Relaxed point defects in LaTa3O9 (Pnma)

Each is one defect in a periodic cell, named by the atoms that it adds and removes. Nearby atoms may have rearranged, and its site needn't be the most stable one. Unless it was free, the lattice is the bulk crystal's, which may come from another functional.

One Ta vacancy (La8O72Ta23, net moment 1 μB), relaxed in r2SCAN:
103
Lattice="6.5887 -7.6845 0 -6.5887 -7.6845 0 0 -15.369 -12.528" pbc="T T T"
Ta 0.059 -26.645 -12.483
Ta -0.015 -22.859 -12.519
Ta 0.07 -19.01 -12.474
La 3.072 -24.92 -12.327
O -6.023 -22.219 -12.304
La -3.643 -24.955 -12.214
O 0.51 -24.894 -12.207
O -1.831 -26.727 -12.06
O 0.638 -17.346 -12.068
O -1.871 -23.238 -11.982
O -1.836 -18.942 -11.951
O 4.642 -23.223 -11.874
O 0.157 -27.187 -10.599
O 2.526 -23.169 -10.501
O -3.947 -23.063 -10.466
O 0.106 -22.779 -10.527
O 0.144 -19.522 -10.519
O -3.903 -19.203 -10.488
O 2.682 -19.123 -10.47
O 4.531 -21.099 -10.303
O -2.029 -21.14 -10.204
O -2.026 -24.973 -10.052
Ta -2.066 -15.36 -10.005
O -2.125 -17.32 -9.908
Ta -1.825 -23.041 -9.803
Ta -1.826 -19.198 -9.78
Ta 4.723 -19.223 -9.822
O -0.308 -15.392 -9.241
Ta -5.136 -19.256 -8.991
Ta 1.422 -19.249 -8.967
Ta 1.38 -23.059 -8.929
Ta 1.572 -15.384 -8.898
O -5.142 -17.327 -8.809
O 1.509 -17.317 -8.798
O 1.237 -21.154 -8.5
O 1.29 -13.453 -8.513
O -0.588 -11.339 -8.377
O -0.578 -23.33 -8.33
O -0.57 -18.952 -8.314
O -3.125 -15.166 -8.256
O -3.098 -19.494 -8.216
O 3.484 -19.478 -8.237
O 3.562 -15.133 -8.186
O 1.446 -19.064 -6.765
O -5.148 -15.591 -6.774
O 1.427 -15.59 -6.845
O 1.45 -11.345 -6.776
O -2.801 -17.346 -6.499
O 3.738 -17.311 -6.49
La -0.25 -9.623 -6.404
Ta -3.261 -19.262 -6.28
Ta -3.233 -15.438 -6.298
Ta -3.262 -11.583 -6.287
La -0.208 -17.403 -6.247
Ta 3.339 -15.414 -6.221
O -3.632 -13.483 -6.034
O 2.885 -13.484 -5.995
O -1.372 -15.176 -5.86
La 0.394 -13.444 -5.852
La 0.435 -21.19 -5.71
O -1.418 -19.523 -5.668
O 5.156 -15.141 -5.673
O -1.404 -11.745 -5.705
O 0.585 -15.479 -4.352
O -3.515 -15.611 -4.348
O 3.088 -15.63 -4.282
O -3.498 -11.326 -4.318
O 3.105 -11.334 -4.289
O 0.54 -19.13 -4.192
O 0.542 -11.433 -4.192
O 0.505 -7.806 -4.17
O -1.398 -17.318 -3.969
O -1.428 -9.62 -3.851
O -1.227 -13.478 -3.774
O 5.333 -13.477 -3.62
Ta -1.483 -11.532 -3.556
Ta -1.418 -15.406 -3.521
Ta 5.101 -11.533 -3.498
Ta -1.562 -7.716 -3.442
O 1.748 -13.46 -2.819
O 1.736 -5.781 -2.817
Ta 1.678 -15.411 -2.745
Ta -4.762 -11.51 -2.697
Ta 1.816 -11.537 -2.72
Ta 1.816 -7.732 -2.744
O -4.537 -9.605 -2.233
O 2.016 -9.619 -2.239
O -0.177 -15.609 -2.092
O -2.751 -11.818 -2.116
O 3.841 -7.507 -2.107
O 3.833 -11.727 -2.039
O -2.875 -7.483 -1.996
O -0.24 -11.364 -1.909
O -0.283 -7.954 -1.891
O -0.219 -3.553 -1.923
O 1.833 -11.783 -0.573
O 1.839 -7.398 -0.619
O 1.86 -4.147 -0.604
O -4.899 -7.235 -0.522
O -0.138 -13.629 -0.385
La 3.679 -5.813 -0.285
O -0.455 -5.711 -0.229
La -2.948 -5.671 -0.088
